Computed properties of RbZn2AsS (I-4m2)

This crystal was derived from RbCd2AsSe (I-4m2; itself a randomly generated crystal) by replacing Se by S, then replacing Cd by Zn.

Structure relaxed by PBE in the program GPAW. Also run on that structure: the hybrid r2SCAN0 (VASP) and mBJ+SOC (VASP).

Computing times, on virtual CPUs of a shared server
Method | k-points | One run
PBE (GPAW) | 5×5×5 | 65 s on 2 CPUs
mBJ+SOC (VASP) | 5×5×5 | not given
r2SCAN0 (VASP) | 3×3×3 | not given
One run is the wall time to compute the 5-atom cell from scratch, at fixed geometry with those k-points, plus any analysis of its bands, orbitals and charges, which differs between methods.

The formation energy's elemental references include the S8 molecule.

{"space_group": "I-4m2 (No. 119)", "abc_angstrom": [4.499, 4.499, 13.719], "angles": [90, 90, 90], "sites": [["As", "2b", 0, 0, 0.5], ["S", "2c", 0, 0.5, 0.25], ["Rb", "2d", 0.5, 0, 0.25], ["Zn", "4f", 0, 0.5, 0.083]]}

Rb has 4 S at 3.18 Å; Zn has 2 As at 2.52 and 1 S at 2.29 Å.

Property | Method and value
Band gap (eV) | PBE gives 0.11, r2SCAN0 gives 1.76, mBJ+SOC gives 1.24
Formation energy (eV/atom) | PBE gives −0.508
Volume per atom (Å³) | PBE gives 27.76
Harmonic-mean electron mass (m_e) | mBJ+SOC gives 0.183
Harmonic-mean hole mass (m_e) | mBJ+SOC gives 0.38
Highest TO phonon at Γ (cm⁻¹) | PBE gives 319

The PBE gap is so narrow that the bands may be crossed or inverted. The machine-learned potential PET-MAD-S 1.6 disagrees on the formation energy, giving −0.663 eV/atom. PBE+D3(BJ)+U in the program VASP disagrees on the harmonic-mean hole mass, giving 0.18 m_e.

At 0 K, PBE finds almost no stiffness against one strain.